Relaxed structures from a DFT study of Ti on Si's site next to interstitial C in SiC (P63mc); 4H polytype

They can include metastable forms, forms that only their symmetry keeps from distorting, and reference structures, such as a clean host or a free molecule. Many lattices were held, and may come from another functional. Learned potentials proposed many of the starting structures, and made any amorphous part.

A supercell with the defect (49 C, 47 Si and 1 Ti atoms, charge -2), relaxed in r2SCAN:
97
Lattice="9.2337 5.3311 0 -9.2337 5.3311 0 0 5.3311 10.0772" pbc="T T T"
Si -9.005 5.313 0.03
Si 5.927 5.312 0.031
C 1.54 2.66 1.883
C -6.138 5.324 1.894
C -3.075 5.338 1.888
C -0.006 5.338 1.888
C 3.058 5.323 1.894
C 6.125 5.314 1.911
C -4.622 7.994 1.892
C -1.539 8.002 1.884
C 1.544 7.994 1.893
C 4.616 7.991 1.883
C 0.032 10.646 1.913
C -1.539 2.656 2.017
Si 0.006 1.772 2.522
Si -4.608 4.433 2.516
Si -1.539 4.44 2.531
Si 1.53 4.433 2.516
Si 4.598 4.429 2.539
Si -6.157 7.102 2.516
Si -3.078 7.111 2.519
Si 0 7.111 2.52
Si 3.079 7.101 2.517
Si 6.151 7.102 2.523
Si -1.537 9.778 2.502
Si 1.56 9.761 2.54
C -1.539 4.448 4.415
C 1.543 4.432 4.401
C -6.155 7.097 4.412
C -3.076 7.107 4.411
C 0 7.107 4.41
C 3.079 7.097 4.412
C 6.142 7.102 4.424
C -4.623 9.76 4.425
C -1.538 9.783 4.397
C 1.548 9.761 4.427
C 4.614 9.764 4.401
C 0.015 12.433 4.424
Si -3.082 5.32 5.033
Si 0.004 5.321 5.033
Si 3.075 5.322 5.045
Si -7.691 7.993 5.045
Si -4.617 7.984 5.046
Si -1.538 8.011 5.042
Si 1.54 7.985 5.048
Si 4.613 7.994 5.045
Si 7.695 7.997 5.034
Si -3.08 10.663 5.039
Si 0.003 10.663 5.04
Si 3.081 10.653 5.045
C 0.006 5.309 6.881
C -4.62 7.982 6.923
C -1.54 8.039 6.907
C 1.54 7.982 6.924
C 4.608 7.999 6.928
C 6.147 10.64 6.883
C -6.151 10.659 6.924
C -3.078 10.674 6.913
C 0 10.674 6.914
C 3.072 10.66 6.925
C -1.54 13.33 6.928
C 1.545 13.331 6.929
Si 6.15 8.901 7.549
Si 0.001 14.233 7.55
Si 1.525 6.208 7.573
Si -1.537 6.269 7.571
Si -6.15 8.886 7.565
Si -3.098 8.895 7.564
Si 0.017 8.894 7.566
Si 3.069 8.887 7.565
Si 4.627 11.539 7.573
Si -4.615 11.558 7.557
Si -1.54 11.557 7.552
Si 1.534 11.559 7.558
C -2.266 6.416 9.273
C -0.81 6.418 9.276
C -3.239 9.037 9.393
C 0.155 9.031 9.393
C -4.589 11.602 9.45
C -1.54 11.593 9.448
C 1.715 6.221 9.455
C -6.165 8.898 9.459
C 3.085 8.9 9.459
C 6.133 8.89 9.455
C 1.51 11.6 9.451
C 4.44 11.553 9.458
C 0.019 14.222 9.456
Si -4.619 7.999 10.053
Si 1.539 7.998 10.051
Si 4.607 8.012 10.072
Ti -1.548 8.06 10.05
Si -6.066 10.665 10.073
Si -3.084 10.719 10.061
Si 0.003 10.715 10.062
Si 2.988 10.665 10.074
Si 1.547 13.342 10.072
Si -1.539 13.368 10.068

A supercell with the defect (49 C, 47 Si and 1 Ti atoms, charge -2), relaxed in HSE06:
97
Lattice="9.2337 5.3311 0 -9.2337 5.3311 0 0 5.3311 10.0772" pbc="T T T"
Si -9.006 5.314 0.03
Si 5.928 5.313 0.03
C 1.54 2.66 1.883
C -6.138 5.324 1.895
C -3.075 5.339 1.888
C -0.006 5.339 1.889
C 3.059 5.323 1.895
C 6.125 5.314 1.912
C -4.622 7.995 1.892
C -1.539 8.002 1.884
C 1.544 7.995 1.893
C 4.616 7.991 1.884
C 0.032 10.646 1.914
C -1.539 2.656 2.015
Si 0.006 1.772 2.523
Si -4.608 4.433 2.516
Si -1.539 4.44 2.531
Si 1.529 4.433 2.516
Si 4.597 4.43 2.54
Si -6.157 7.102 2.517
Si -3.078 7.111 2.519
Si 0 7.111 2.52
Si 3.079 7.101 2.517
Si 6.151 7.102 2.524
Si -1.538 9.778 2.502
Si 1.56 9.761 2.54
C -1.539 4.448 4.414
C 1.543 4.431 4.401
C -6.155 7.097 4.413
C -3.076 7.107 4.41
C 0 7.107 4.41
C 3.078 7.097 4.413
C 6.142 7.102 4.424
C -4.624 9.76 4.426
C -1.538 9.783 4.397
C 1.548 9.761 4.427
C 4.614 9.763 4.401
C 0.015 12.433 4.425
Si -3.082 5.32 5.032
Si 0.004 5.32 5.031
Si 3.075 5.322 5.046
Si -7.691 7.993 5.045
Si -4.617 7.983 5.046
Si -1.539 8.011 5.04
Si 1.54 7.984 5.048
Si 4.612 7.994 5.045
Si 7.695 7.997 5.033
Si -3.08 10.663 5.04
Si 0.003 10.663 5.04
Si 3.081 10.653 5.046
C 0.004 5.308 6.88
C -4.62 7.981 6.924
C -1.54 8.039 6.905
C 1.54 7.982 6.925
C 4.607 7.999 6.929
C 6.149 10.64 6.881
C -6.153 10.66 6.925
C -3.079 10.673 6.914
C 0.001 10.673 6.915
C 3.074 10.66 6.926
C -1.54 13.329 6.928
C 1.546 13.331 6.929
Si 6.15 8.9 7.549
Si 0.001 14.232 7.549
Si 1.52 6.208 7.575
Si -1.537 6.268 7.567
Si -6.15 8.887 7.566
Si -3.097 8.892 7.564
Si 0.016 8.892 7.566
Si 3.069 8.887 7.566
Si 4.632 11.539 7.575
Si -4.616 11.557 7.558
Si -1.54 11.555 7.552
Si 1.535 11.557 7.558
C -2.265 6.421 9.27
C -0.81 6.423 9.272
C -3.238 9.037 9.395
C 0.153 9.032 9.396
C -1.539 11.594 9.449
C 1.714 6.221 9.457
C -6.165 8.898 9.46
C 3.084 8.9 9.46
C 6.133 8.891 9.455
C -4.589 11.603 9.45
C 1.511 11.601 9.451
C 4.441 11.552 9.459
C 0.019 14.223 9.456
Ti -1.548 8.059 10.047
Si -4.618 7.998 10.052
Si 1.538 7.998 10.05
Si 4.606 8.014 10.071
Si -6.065 10.664 10.074
Si -3.084 10.72 10.061
Si 0.004 10.717 10.062
Si 2.987 10.664 10.074
Si 1.547 13.343 10.072
Si -1.539 13.369 10.067

A supercell with the defect (49 C, 47 Si and 1 Ti atoms, charge -2), relaxed in PBEsol:
97
Lattice="9.2337 5.3311 0 -9.2337 5.3311 0 0 5.3311 10.0772" pbc="T T T"
Si -9.004 5.312 0.032
Si 2.984 5.332 -0.001
Si 5.925 5.31 0.034
C 1.541 2.66 1.883
C -6.139 5.324 1.895
C -3.075 5.34 1.888
C -0.006 5.339 1.889
C 3.059 5.324 1.895
C 6.127 5.314 1.912
C -4.622 7.995 1.892
C -1.539 8.002 1.884
C 1.544 7.995 1.893
C 4.615 7.991 1.884
C 0.03 10.646 1.913
C -1.539 2.658 2.01
Si 0.008 1.772 2.518
Si -4.608 4.433 2.516
Si -1.539 4.442 2.529
Si 1.529 4.432 2.516
Si 4.597 4.429 2.54
Si -6.157 7.102 2.517
Si -3.078 7.113 2.519
Si 0.001 7.112 2.519
Si 3.079 7.102 2.517
Si 6.15 7.102 2.52
Si -1.537 9.778 2.502
Si 1.56 9.761 2.541
C -1.538 4.447 4.413
C 1.544 4.43 4.401
C -6.154 7.096 4.413
C -3.075 7.106 4.41
C 0.001 7.106 4.409
C 3.079 7.096 4.412
C 6.143 7.101 4.422
C -4.623 9.759 4.426
C -1.537 9.783 4.396
C 1.549 9.76 4.428
C 4.614 9.763 4.402
C 0.015 12.432 4.422
Si -3.082 5.32 5.03
Si 0.005 5.32 5.028
Si 3.075 5.322 5.047
Si -7.69 7.992 5.045
Si -4.617 7.983 5.047
Si -1.538 8.011 5.037
Si 1.541 7.984 5.049
Si 4.613 7.993 5.046
Si 7.695 7.996 5.032
Si -3.08 10.662 5.039
Si 0.004 10.661 5.04
Si 3.082 10.652 5.047
C 0.003 5.308 6.881
C -4.619 7.98 6.925
C -1.54 8.036 6.902
C 1.54 7.98 6.926
C 4.607 7.998 6.93
C 6.151 10.64 6.885
C -6.154 10.659 6.925
C -3.078 10.67 6.915
C 0 10.67 6.916
C 3.076 10.659 6.927
C -1.54 13.327 6.927
C 1.546 13.33 6.93
Si 6.151 8.897 7.549
Si 0 14.229 7.55
Si 1.519 6.208 7.576
Si -1.535 6.264 7.551
Si -6.149 8.886 7.567
Si -3.095 8.889 7.564
Si 0.014 8.888 7.566
Si 3.068 8.885 7.567
Si 4.632 11.539 7.577
Si -4.616 11.555 7.558
Si -1.54 11.553 7.552
Si 1.536 11.556 7.559
C -2.265 6.431 9.271
C -0.81 6.433 9.271
C -3.235 9.04 9.396
C 0.147 9.031 9.397
C -4.589 11.605 9.449
C -1.54 11.598 9.449
C 1.715 6.222 9.456
C -6.162 8.897 9.461
C 3.081 8.9 9.46
C 6.135 8.892 9.454
C 1.509 11.601 9.45
C 4.44 11.553 9.459
C 0.016 14.225 9.455
Si -4.613 7.996 10.056
Si 1.532 7.995 10.053
Si 4.605 8.015 10.073
Ti -1.553 8.078 10.054
Si -6.062 10.663 10.076
Si -3.081 10.727 10.064
Si 0 10.72 10.064
Si 1.547 13.344 10.073
Si -1.539 13.37 10.068

A supercell with the defect (49 C, 47 Si and 1 Ti atoms, charge -2), relaxed in RPBE:
97
Lattice="9.2337 5.3311 0 -9.2337 5.3311 0 0 5.3311 10.0772" pbc="T T T"
Si -9.003 5.311 0.032
Si 2.983 5.331 -0.001
Si 5.924 5.31 0.034
C 1.54 2.66 1.883
C -6.139 5.324 1.895
C -3.075 5.339 1.888
C -0.006 5.339 1.889
C 3.059 5.323 1.895
C 6.128 5.314 1.912
C -4.622 7.995 1.892
C -1.539 8.002 1.884
C 1.544 7.995 1.893
C 4.616 7.99 1.884
C 0.03 10.646 1.913
C -1.539 2.657 2.02
Si 0.008 1.771 2.521
Si -4.608 4.433 2.516
Si -1.539 4.443 2.532
Si 1.529 4.432 2.516
Si 4.597 4.429 2.54
Si -6.157 7.102 2.517
Si -3.078 7.112 2.519
Si 0 7.112 2.519
Si 3.08 7.102 2.517
Si 6.149 7.102 2.523
Si -1.537 9.777 2.502
Si 1.56 9.761 2.541
C -1.538 4.448 4.415
C 1.544 4.43 4.4
C -6.155 7.096 4.412
C -3.075 7.106 4.409
C 0 7.107 4.409
C 3.079 7.096 4.412
C 6.142 7.101 4.424
C -4.623 9.759 4.425
C -1.538 9.783 4.395
C 1.548 9.76 4.427
C 4.614 9.763 4.401
C 0.016 12.432 4.424
Si -3.083 5.32 5.03
Si 0.005 5.32 5.028
Si 3.075 5.322 5.046
Si -7.69 7.993 5.046
Si -4.617 7.983 5.046
Si -1.538 8.011 5.037
Si 1.541 7.984 5.048
Si 4.612 7.993 5.046
Si 7.695 7.996 5.032
Si -3.08 10.662 5.039
Si 0.004 10.661 5.04
Si 3.082 10.652 5.047
C 0.003 5.308 6.88
C -4.62 7.98 6.924
C -1.54 8.037 6.901
C 1.54 7.98 6.924
C 4.607 7.998 6.93
C 6.15 10.639 6.883
C -6.154 10.659 6.925
C -3.078 10.671 6.914
C 0 10.671 6.915
C 3.075 10.659 6.927
C -1.54 13.327 6.927
C 1.546 13.33 6.93
Si 6.15 8.898 7.549
Si 0.001 14.229 7.549
Si 1.519 6.208 7.576
Si -1.536 6.266 7.553
Si -6.149 8.886 7.567
Si -3.096 8.89 7.563
Si 0.015 8.889 7.565
Si 3.068 8.886 7.567
Si 4.633 11.539 7.577
Si -4.616 11.555 7.558
Si -1.54 11.553 7.552
Si 1.536 11.556 7.558
C -2.269 6.428 9.268
C -0.807 6.43 9.269
C -3.239 9.042 9.394
C 0.153 9.034 9.394
C -4.589 11.605 9.449
C -1.54 11.596 9.448
C 1.509 11.602 9.45
C 1.717 6.221 9.456
C -6.163 8.897 9.46
C 3.082 8.9 9.46
C 6.135 8.892 9.454
C 4.438 11.553 9.459
C 0.016 14.224 9.455
Si -4.615 7.996 10.055
Si 1.534 7.995 10.052
Si 4.606 8.016 10.072
Ti -1.551 8.077 10.059
Si -6.061 10.663 10.076
Si -3.082 10.726 10.063
Si 0.001 10.72 10.064
Si 1.547 13.344 10.073
Si -1.539 13.37 10.068
